Relaxed structures: TaGe2 on BeTe(001)

The contact is strained to fit the semiconductor's face, in one or more orientations, and the learned potential PET-MAD chose the terminations. DFT then relaxed each cell, with the semiconductor's middle held.

A periodic cell with two interfaces (Be47Ge48Ta27Te54), relaxed in r2SCAN:
176
Lattice="8.0047 0 0 0 12.0071 0 2.1639 -5.9654 37.7763" pbc="T T T"
Te 0 2.001 0
Te 4.002 2.001 0
Te 0 6.003 0
Te 4.002 6.003 0
Te 0 10.006 0
Te 4.002 10.006 0
Be 2.001 2.001 1.415
Be 6.003 2.001 1.415
Be 2.001 6.003 1.415
Be 6.003 6.003 1.415
Be 2.001 10.006 1.415
Be 6.003 10.006 1.415
Te 2.001 0 2.83
Te 6.004 0 2.83
Te 2.001 4.002 2.83
Te 6.004 4.002 2.83
Te 2.001 8.005 2.83
Te 6.004 8.005 2.83
Be 4.002 0 4.245
Be 8.005 0 4.245
Be 4.002 4.002 4.245
Be 8.005 4.002 4.245
Be 4.002 8.005 4.245
Be 8.005 8.005 4.245
Te 8.023 5.993 5.642
Te 3.993 2.018 5.668
Te 8.003 2.008 5.652
Te 4.007 5.99 5.666
Te 3.998 10.008 5.67
Te 8.009 10.011 5.654
Be 1.983 2.032 7.09
Be 6.009 2.045 7.069
Be 1.998 5.986 7.088
Be 6.033 5.959 7.053
Be 1.988 10.017 7.093
Be 6.016 10.004 7.069
Te 5.936 0.038 8.45
Te 6.085 7.953 8.427
Te 1.925 0.038 8.501
Te 1.982 4.008 8.548
Te 6.073 4.01 8.539
Te 2.038 7.993 8.482
Be 4.1 7.962 9.811
Be 3.924 0.058 9.88
Be 7.894 0.144 9.896
Be 4.035 4.005 9.882
Be 8.058 7.922 9.918
Be 8.043 4.03 10.112
Te 4.23 9.985 11.143
Te 7.737 10.049 11.115
Te 3.836 2.053 11.308
Te 4.267 5.987 11.256
Te 7.806 1.97 11.525
Te 8.248 6.08 11.569
Ge 2.316 8.938 12.629
Ta 5.582 2.042 13.451
Ta 2.658 6.176 13.47
Ta 8.228 -1.987 13.768
Ge 4.257 -0.117 14.041
Ge 1.429 0.315 13.993
Ge 1.568 3.884 14.024
Ge 6.74 4.295 14.006
Ge 6.872 7.822 14.036
Ge 4.178 8.217 14.226
Ge 4.148 4.064 14.601
Ge 6.846 0.074 14.76
Ge 1.418 7.98 15.007
Ta 2.685 -1.692 15.613
Ta 5.705 -2.2 15.725
Ta 2.987 1.781 15.671
Ta 8.013 2.377 15.68
Ta 5.35 6.297 15.672
Ta 8.309 5.721 15.754
Ge 5.493 2.063 16.385
Ge 2.848 6.02 16.446
Ge 8.19 -1.936 16.513
Ge 4.365 -0.204 17.032
Ge 1.287 0.328 17.025
Ge 1.721 3.782 17.044
Ge 6.602 4.282 17.057
Ge 7.032 7.783 17.075
Ge 3.976 8.315 17.09
Ta 6.826 0.046 17.848
Ta 4.164 4.043 17.862
Ta 1.509 8.045 17.874
Ge 5.704 -2.28 18.544
Ge 2.637 -1.616 18.529
Ge 3.034 1.7 18.497
Ge 7.972 2.377 18.497
Ge 8.367 5.702 18.515
Ge 5.305 6.38 18.518
Ge 5.506 2.04 19.239
Ge 8.175 -1.955 19.272
Ge 2.829 6.046 19.255
Ta 4.372 -0.271 19.994
Ta 1.302 0.356 19.992
Ta 1.708 3.715 19.974
Ta 6.626 4.365 19.981
Ta 7.032 7.735 20.003
Ta 3.972 8.364 20.004
Ge 6.829 0.032 20.825
Ge 4.167 4.043 20.798
Ge 1.509 8.063 20.824
Ge 3.019 1.71 21.45
Ge 7.98 2.336 21.435
Ge 8.36 5.75 21.445
Ge 5.661 -2.272 21.497
Ge 2.68 -1.639 21.488
Ge 5.318 6.375 21.455
Ta 8.175 -1.955 22.199
Ta 5.484 2.01 22.168
Ta 2.856 6.082 22.173
Ge 1.762 3.717 22.795
Ge 6.572 4.369 22.799
Ge 9.284 0.351 22.976
Ge 7.058 7.741 22.974
Ge 3.947 -3.644 23.069
Ge 4.39 -0.273 23.071
Ge 6.913 0.021 23.554
Ge 4.167 4.044 23.566
Ge 1.424 8.07 23.55
Ta 7.974 2.522 24.245
Ta 8.363 5.566 24.241
Ta 5.738 -2.245 24.304
Ta 2.596 -1.673 24.303
Ta 3.001 1.784 24.257
Ta 5.335 6.305 24.258
Ge 5.448 1.98 25.105
Ge 2.892 6.1 25.099
Te 1.858 3.65 26.129
Te 6.471 4.434 26.128
Te 6.06 -3.982 26.48
Te 2.248 -3.649 26.535
Te 6.077 -0.275 26.543
Te 2.272 0.062 26.479
Be 8.164 -3.938 27.841
Be 8.172 0.014 27.841
Be 8.167 4.039 27.945
Be 4.162 -3.939 28.082
Be 4.165 0.013 28.087
Te 4.166 2.105 29.196
Te 4.163 5.976 29.191
Te 8.167 -1.962 29.288
Te 8.116 2.013 29.257
Te 8.219 6.067 29.254
Te 4.163 -1.964 29.416
Be 2.223 2.034 30.648
Be 6.106 6.049 30.644
Be 6.074 2.033 30.682
Be 2.257 6.049 30.679
Be 2.146 -1.97 30.777
Be 6.182 -1.957 30.775
Te 2.159 -3.981 32.13
Te 6.178 -3.982 32.114
Te 2.152 0.055 32.114
Te 6.171 0.053 32.13
Te 2.164 4.036 32.091
Te 6.166 4.048 32.09
Be 4.165 -3.964 33.531
Be 8.167 -3.964 33.531
Be 4.165 0.038 33.531
Be 8.167 0.038 33.531
Be 4.165 4.04 33.531
Be 8.167 4.04 33.531
Te 4.165 -1.963 34.946
Te 8.167 -1.963 34.946
Te 4.165 2.039 34.946
Te 8.167 2.039 34.946
Te 4.165 6.042 34.946
Te 8.167 6.042 34.946
Be 2.164 -1.963 36.361
Be 6.166 -1.963 36.361
Be 2.164 2.039 36.361
Be 6.166 2.039 36.361
Be 2.164 6.042 36.361
Be 6.166 6.042 36.361

A periodic cell with two interfaces (Be48Ge54Ta33Te54), relaxed in r2SCAN:
189
Lattice="8.0047 0 0 0 12.0071 0 -1.3521 -4.0089 39.8351" pbc="T T T"
Te 0 2.001 0
Te 4.002 2.001 0
Te 0 6.003 0
Te 4.002 6.003 0
Te 0 10.006 0
Te 4.002 10.006 0
Be 2.001 2.001 1.415
Be 6.003 2.001 1.415
Be 2.001 6.003 1.415
Be 6.003 6.003 1.415
Be 2.001 10.006 1.415
Be 6.003 10.006 1.415
Te 2.001 0 2.83
Te 6.003 0 2.83
Te 2.001 4.002 2.83
Te 6.003 4.002 2.83
Te 2.001 8.005 2.83
Te 6.003 8.005 2.83
Be 0 0 4.245
Be 4.002 0 4.245
Be 0 4.002 4.245
Be 4.002 4.002 4.245
Be 0 8.005 4.245
Be 4.002 8.005 4.245
Te 0.002 1.995 5.651
Te 3.993 1.985 5.654
Te 0.009 5.999 5.665
Te 3.992 6.008 5.665
Te 0.008 10.02 5.654
Te 3.999 10.011 5.652
Be 1.993 1.983 7.081
Be 6.004 1.97 7.055
Be 2 6.003 7.113
Be 6.003 6.004 7.064
Be 2.006 10.022 7.081
Be 6.001 10.034 7.054
Te 5.912 3.964 8.434
Te 6.091 8.041 8.436
Te 1.998 -0.002 8.529
Te 6.001 -0.002 8.517
Te 1.962 3.965 8.507
Te 2.037 8.041 8.508
Be -0.112 3.935 9.812
Be 4.109 8.069 9.816
Be 0.017 -0.135 9.976
Be 3.98 0.127 9.975
Be 3.951 3.923 9.963
Be 0.048 8.086 9.963
Te -0.13 5.944 11.143
Te 4.14 6.062 11.148
Te -0.375 1.939 11.267
Te 4.357 10.063 11.269
Te 3.688 2.031 11.552
Te 0.301 9.973 11.564
Ta 5.825 1.748 13.536
Ta 6.154 10.256 13.543
Ta 0.961 2.343 13.64
Ta 2.997 9.666 13.636
Ta 0.503 5.664 13.706
Ta 3.46 6.328 13.704
Ge 1.986 0.004 14.064
Ge 4.694 4.04 14.126
Ge 7.266 7.95 14.119
Ge 4.392 -0.257 14.712
Ge -0.425 0.253 14.713
Ge 7.094 3.703 14.837
Ge 4.869 8.298 14.827
Ge 2.298 4.27 14.889
Ge 1.663 7.731 14.871
Ta 3.332 1.984 15.723
Ta 5.981 6.002 15.729
Ta 0.633 10.015 15.707
Ge 5.855 1.653 16.338
Ge 6.113 10.347 16.338
Ge 0.806 2.313 16.4
Ge 3.156 9.686 16.397
Ge 0.487 5.675 16.451
Ge 3.474 6.327 16.45
Ge 1.979 -0.005 16.95
Ge 4.665 3.989 16.979
Ge 7.305 8.013 16.972
Ta 4.441 -0.305 17.894
Ta -0.478 0.302 17.901
Ta 7.111 3.687 17.921
Ta 2.202 4.297 17.933
Ta 1.76 7.701 17.938
Ta 4.857 8.311 17.921
Ge 3.32 1.992 18.56
Ge 5.984 5.999 18.578
Ge 0.641 10.008 18.552
Ge 6.2 -1.677 19.314
Ge 5.765 1.668 19.317
Ge 0.867 2.322 19.333
Ge 0.431 5.668 19.348
Ge 3.536 6.331 19.344
Ge 3.091 9.68 19.324
Ta 1.977 -0.003 19.976
Ta 4.65 3.997 19.994
Ta 7.318 8.003 19.98
Ge 4.452 -0.308 20.766
Ge -0.497 0.299 20.762
Ge 7.117 3.691 20.778
Ge 2.183 4.299 20.784
Ge 1.785 7.7 20.776
Ge 4.848 8.31 20.775
Ge 0.645 -2.001 21.376
Ge 3.316 1.995 21.393
Ge 5.983 6 21.398
Ta 6.198 -1.669 22.224
Ta 5.77 1.675 22.209
Ta 0.864 2.321 22.216
Ta 0.429 5.675 22.219
Ta 3.53 6.319 22.218
Ta 3.097 9.67 22.229
Ge 1.961 -0.003 22.988
Ge 4.649 3.996 23.016
Ge -0.668 8.003 22.993
Ge 4.433 -0.35 23.71
Ge -0.508 0.381 23.731
Ge 7.141 3.627 23.743
Ge 2.157 4.37 23.746
Ge 1.8 7.617 23.734
Ge 4.865 8.349 23.711
Ta 0.647 -2.004 24.215
Ta 3.271 1.997 24.234
Ta 6.026 6 24.236
Ge 3.074 -2.303 25.12
Ge 6.223 -1.706 25.119
Ge 5.623 1.728 25.263
Ge 0.913 2.217 25.329
Ge 0.38 5.779 25.332
Ge 3.672 6.269 25.26
Ge -0.571 8.095 25.848
Ge 1.863 -0.099 25.853
Ge 4.65 4 25.861
Ta 4.385 -0.448 26.53
Ta -0.693 0.35 26.486
Ta -0.848 3.697 26.487
Ta 2.142 4.298 26.487
Ta 1.987 7.647 26.491
Ta 4.912 8.444 26.529
Te 2.788 -2.161 28.377
Te 6.514 -1.852 28.375
Te 2.878 2.011 28.351
Te 6.425 5.983 28.351
Te 6.822 2.032 28.677
Te 2.481 5.962 28.677
Be 0.647 -2.008 29.849
Be 0.926 1.991 29.908
Be 0.372 6.001 29.909
Be 4.652 -2.008 29.987
Be 4.681 2.053 29.952
Be 4.622 5.942 29.952
Te 0.706 -0.03 31.289
Te 4.643 0.012 31.341
Te 0.65 3.996 31.339
Te 0.592 8.021 31.289
Te 4.66 7.98 31.343
Te 4.651 3.997 31.397
Be 6.672 -0.012 32.728
Be 2.63 8.005 32.728
Be 2.663 -0.017 32.773
Be 2.635 4.015 32.778
Be 6.668 3.978 32.778
Be 6.64 8.009 32.774
Te 2.65 -2.016 34.168
Te 6.655 -1.999 34.168
Te 2.64 1.995 34.172
Te 6.66 1.976 34.169
Te 2.645 6.016 34.169
Te 6.665 5.997 34.172
Be 0.649 -2.008 35.59
Be 4.651 -2.008 35.59
Be 0.649 1.995 35.59
Be 4.651 1.995 35.59
Be 0.649 5.997 35.59
Be 4.651 5.997 35.59
Te 0.649 -0.007 37.005
Te 4.651 -0.007 37.005
Te 0.649 3.996 37.005
Te 4.651 3.996 37.005
Te 0.649 7.998 37.005
Te 4.651 7.998 37.005
Be 2.65 -0.007 38.42
Be 6.653 -0.007 38.42
Be 2.65 3.996 38.42
Be 6.653 3.996 38.42
Be 2.65 7.998 38.42
Be 6.653 7.998 38.42
